Relaxed crystal structures

Zr2BeSiTe (P-6m2), relaxed in r2SCAN:
{"group": "P-6m2", "cell": {"a": 3.755, "c": 7.519}, "sites": [["Zr", "2g", 0, 0, 0.2696], ["Te", "1c", "1/3", "2/3", 0], ["Be", "1d", "1/3", "2/3", 0.5], ["Si", "1f", "2/3", "1/3", 0.5]]}

Zr2ZnO (P63/mmc), relaxed in r2SCAN:
{"group": "P6_3/mmc", "cell": {"a": 3.283, "c": 13.743}, "sites": [["Zr", "4f", "1/3", "2/3", 0.0922], ["Zn", "2d", "1/3", "2/3", 0.75], ["O", "2a", 0, 0, 0]]}

Zr2Si (I4/mcm), relaxed in PBEsol:
{"group": "I4/mcm", "cell": {"a": 6.55, "c": 5.272}, "sites": [["Zr", "8h", 0.1578, 0.6578, 0], ["Si", "4a", 0, 0, 0.25]]}

Zr2Sn (I4/mcm), relaxed in r2SCAN:
{"group": "I4/mcm", "cell": {"a": 6.933, "c": 5.72}, "sites": [["Zr", "8h", 0.1498, 0.6498, 0], ["Sn", "4a", 0, 0, 0.25]]}

Zr2Sn (P63/mmc), relaxed in PBEsol:
{"group": "P6_3/mmc", "cell": {"a": 5.011, "c": 5.904}, "sites": [["Zr", "2a", 0, 0, 0], ["Zr", "2c", "1/3", "2/3", 0.25], ["Sn", "2d", "1/3", "2/3", 0.75]]}

Zr3Si2 (P4/mbm), relaxed in PBEsol:
{"group": "P4/mbm", "cell": {"a": 7.059, "c": 3.653}, "sites": [["Zr", "2a", 0, 0, 0], ["Zr", "4h", 0.1745, 0.6745, 0.5], ["Si", "4g", 0.3776, 0.8776, 0]]}
